Relaxed point defects in PF5 (P63/mmc)

Each is one defect in a periodic cell, named by the atoms that it adds and removes. Nearby atoms may have rearranged, and its site needn't be the most stable one. Unless it was free, the lattice is the bulk crystal's, which may come from another functional.

O in place of one F atom (F79OP16, charge +3), loosely relaxed in r2SCAN+rVV10:
96
Lattice="-5.3969 -9.3478 0 -10.7939 0 0 0 0 -11.8671" pbc="T T T"
F -8.131 -7.865 -11.774
F -13.554 -7.825 -11.77
F -5.693 -6.491 -11.848
F -10.873 -3.132 -11.766
F -5.292 -3.097 -11.817
F -2.104 -1.227 -11.604
F -5.847 -8.586 -10.382
O -4.691 -7.853 -10.389
F -10.821 -7.798 -10.384
P -10.813 -6.26 -10.384
P -5.436 -6.105 -10.381
F -12.153 -5.492 -10.383
F -9.471 -5.508 -10.386
F -4.094 -5.433 -10.38
F -6.516 -5.043 -10.38
F -8.082 -3.173 -10.381
F -2.91 -3.137 -10.391
P -2.831 -1.659 -10.39
P -8.094 -1.643 -10.382
F -9.476 -0.97 -10.381
F -4.166 -1.023 -10.39
F -6.8 -0.802 -10.384
F -2.102 -1.228 -9.181
F -8.137 -7.872 -8.992
F -13.562 -7.828 -8.995
F -10.874 -3.14 -9.002
F -5.274 -3.085 -8.951
F -5.693 -6.494 -8.915
F -10.815 -6.25 -8.788
F -8.075 -1.623 -8.787
F -12.186 -8.556 -7.45
F -8.156 -6.264 -7.457
F -9.46 -3.925 -7.477
F -6.711 -3.909 -7.468
F -14.859 -8.569 -7.353
F -9.494 -8.587 -7.403
P -13.524 -7.813 -7.351
P -8.178 -7.792 -7.372
F -13.565 -6.283 -7.389
F -12.141 -3.894 -7.361
P -10.784 -3.163 -7.394
F -10.767 -1.625 -7.377
F -6.838 -8.551 -7.327
F -4.072 -3.885 -7.28
P -5.406 -3.115 -7.337
F -5.401 -1.577 -7.34
F -10.809 -6.222 -6.054
F -5.418 -6.233 -6.058
F -8.077 -1.574 -6.052
F -2.7 -1.56 -6.055
F -13.462 -7.833 -5.778
F -8.228 -7.741 -5.791
F -10.736 -3.196 -5.805
F -5.509 -3.131 -5.761
F -10.847 -7.765 -4.453
F -5.438 -7.772 -4.452
P -10.824 -6.232 -4.452
P -5.433 -6.239 -4.452
F -12.159 -5.48 -4.452
F -9.491 -5.47 -4.452
F -6.769 -5.491 -4.453
F -4.103 -5.469 -4.453
P -8.101 -1.584 -4.451
F -9.434 -0.831 -4.451
F -6.775 -0.802 -4.451
F -8.12 -3.115 -4.45
F -2.727 -3.096 -4.444
P -2.711 -1.564 -4.446
F -4.044 -0.809 -4.448
F -1.381 -0.798 -4.448
F -13.458 -7.834 -3.119
F -8.222 -7.747 -3.109
F -10.73 -3.203 -3.095
F -5.51 -3.129 -3.139
F -10.811 -6.223 -2.85
F -5.416 -6.232 -2.846
F -8.076 -1.572 -2.848
F -2.699 -1.555 -2.838
F -6.834 -8.553 -1.57
F -4.076 -3.884 -1.617
P -5.413 -3.118 -1.563
F -5.401 -1.58 -1.555
F -14.852 -8.566 -1.542
F -9.486 -8.594 -1.494
P -13.516 -7.813 -1.545
P -8.173 -7.794 -1.528
F -13.552 -6.282 -1.51
F -12.14 -3.89 -1.538
P -10.781 -3.162 -1.507
F -10.761 -1.625 -1.53
F -12.179 -8.557 -1.449
F -8.158 -6.265 -1.449
F -9.46 -3.927 -1.418
F -6.718 -3.912 -1.442
F -10.82 -6.252 -0.113
F -8.081 -1.625 -0.111

Si in place of one P atom (F160P31Si, charge -1), relaxed in r2SCAN+rVV10:
192
Lattice="10.7939 9.3478 0 -10.7939 9.3478 0 0 9.3478 11.8671" pbc="T T T"
F -5.402 6.236 0.113
F -0.001 6.242 0.137
F 5.401 6.236 0.113
F -8.087 10.902 0.135
F -2.697 10.906 0.112
F 2.697 10.906 0.112
F 8.088 10.903 0.137
F 0 15.573 0.112
F 0.004 1.5 1.484
Si -0.001 3.118 1.483
F -1.404 3.925 1.49
F 1.398 3.93 1.474
F -2.719 6.257 1.485
F 2.721 6.257 1.485
P -2.702 7.786 1.486
P 2.703 7.786 1.485
F -6.766 8.553 1.486
F -4.031 8.565 1.486
F -1.373 8.561 1.486
F 1.374 8.561 1.486
F 4.032 8.565 1.486
F 6.766 8.553 1.486
F -5.395 10.93 1.486
F 0 10.923 1.485
F 5.394 10.93 1.486
P -5.399 12.469 1.486
P 0 12.461 1.485
P 5.399 12.469 1.486
F -6.713 13.25 1.485
F -4.061 13.232 1.486
F -1.33 13.23 1.485
F 1.33 13.23 1.485
F 4.06 13.232 1.486
F 6.712 13.251 1.485
F -2.699 15.595 1.487
F 2.699 15.595 1.487
P -2.693 17.137 1.486
P 2.693 17.136 1.485
F -1.362 17.888 1.485
F 1.362 17.887 1.485
F 0 6.24 2.838
F -8.088 10.903 2.838
F 8.087 10.902 2.84
F -2.698 10.904 2.855
F 2.697 10.904 2.855
F -5.392 15.583 2.854
F 0 15.573 2.855
F 5.392 15.583 2.854
F -2.701 7.794 3.084
F 2.703 7.794 3.084
F -5.391 12.464 3.084
F 0 12.46 3.081
F 5.391 12.464 3.084
F -2.701 17.131 3.084
F 2.701 17.131 3.084
F 0.007 3.119 3.17
F -1.341 5.463 4.43
F 1.342 5.463 4.43
P 0 6.207 4.42
F -4.03 10.134 4.45
F 4.03 10.134 4.45
P -8.117 10.918 4.42
P 8.116 10.917 4.422
F -8.088 12.453 4.43
F 8.088 12.452 4.431
F -6.725 14.812 4.449
F 6.725 14.813 4.449
P -5.396 15.581 4.448
P 5.396 15.582 4.448
F 0 17.114 4.448
F -1.364 19.474 4.431
F 1.364 19.474 4.429
F 0 7.753 4.455
F -6.779 10.144 4.456
F -1.369 10.133 4.451
F 1.368 10.132 4.451
F 6.778 10.143 4.457
P -2.699 10.902 4.451
P 2.699 10.902 4.451
F -2.698 12.44 4.451
F 2.698 12.44 4.451
F -4.065 14.811 4.452
F -1.331 14.807 4.453
F 1.331 14.808 4.453
F 4.065 14.81 4.452
P 0 15.579 4.451
F -5.395 17.119 4.451
F 5.396 17.119 4.451
F -2.699 7.792 5.824
F 2.699 7.792 5.824
F -5.393 12.462 5.825
F 0 12.461 5.808
F 5.393 12.462 5.825
F -2.694 17.133 5.825
F 2.694 17.133 5.825
F 0 21.811 5.843
F 0 6.199 6.03
F -2.701 10.903 6.047
F 2.7 10.903 6.047
F -5.395 15.583 6.047
F 0 15.581 6.048
F 5.395 15.583 6.046
F -2.67 20.271 6.031
F 2.669 20.271 6.03
F -1.364 8.559 7.419
F 1.365 8.558 7.419
F -5.397 10.925 7.42
F 0 10.924 7.398
F 5.397 10.925 7.42
P -5.397 12.462 7.42
P 0 12.464 7.411
P 5.397 12.463 7.42
F -6.727 13.234 7.417
F -4.066 13.234 7.423
F -1.332 13.234 7.396
F 1.333 13.234 7.395
F 4.067 13.234 7.423
F 6.727 13.234 7.417
F -8.096 15.6 7.417
F -2.698 15.599 7.423
F 2.697 15.6 7.423
F 8.096 15.6 7.418
P -8.098 17.138 7.42
P -2.695 17.137 7.42
P 2.695 17.138 7.42
P 8.099 17.138 7.42
F -6.767 17.909 7.422
F -4.026 17.908 7.418
F -1.364 17.906 7.421
F 1.364 17.906 7.421
F 4.026 17.909 7.417
F 6.768 17.909 7.423
F 0 20.272 7.438
P 0 21.812 7.424
F -1.332 22.582 7.439
F 1.332 22.583 7.439
F -2.668 10.924 8.812
F 2.669 10.922 8.811
F 0 15.544 8.812
F -5.399 15.582 8.787
F 5.399 15.582 8.787
F -2.7 20.251 8.787
F 2.7 20.251 8.787
F 0 24.927 8.787
F -5.4 12.463 9.015
F 0.001 12.465 8.992
F 5.401 12.463 9.015
F -8.099 17.134 9.015
F -2.698 17.14 9.016
F 2.699 17.14 9.016
F 8.1 17.134 9.015
F 0 21.81 9.028
F -1.363 10.125 10.413
F 1.364 10.125 10.412
P -2.677 10.918 10.421
P 2.678 10.917 10.42
F -2.706 12.452 10.412
F 2.706 12.451 10.411
F -6.729 14.81 10.382
F -4.069 14.813 10.385
F -1.343 14.813 10.414
F 1.342 14.812 10.414
F 4.069 14.812 10.385
F 6.728 14.81 10.382
P -5.398 15.581 10.385
P 0 15.555 10.422
P 5.398 15.581 10.385
F -5.398 17.119 10.383
F 0 17.101 10.386
F 5.399 17.119 10.383
F -6.778 19.491 10.385
F -4.029 19.482 10.384
F -1.368 19.481 10.383
F 1.368 19.481 10.383
F 4.029 19.483 10.384
F 6.779 19.491 10.386
P -2.699 20.251 10.383
P 2.699 20.251 10.383
F -2.698 21.789 10.382
F 2.698 21.789 10.382
F -1.331 24.155 10.382
F 1.331 24.155 10.383
P 0 24.927 10.384
F 0 26.461 10.386
F -0.01 12.465 11.662
F -8.092 17.129 11.755
F -2.702 17.144 11.755
F 2.703 17.144 11.755
F 8.092 17.129 11.755
F -5.389 21.811 11.755
F 0 21.808 11.757
F 5.389 21.811 11.755
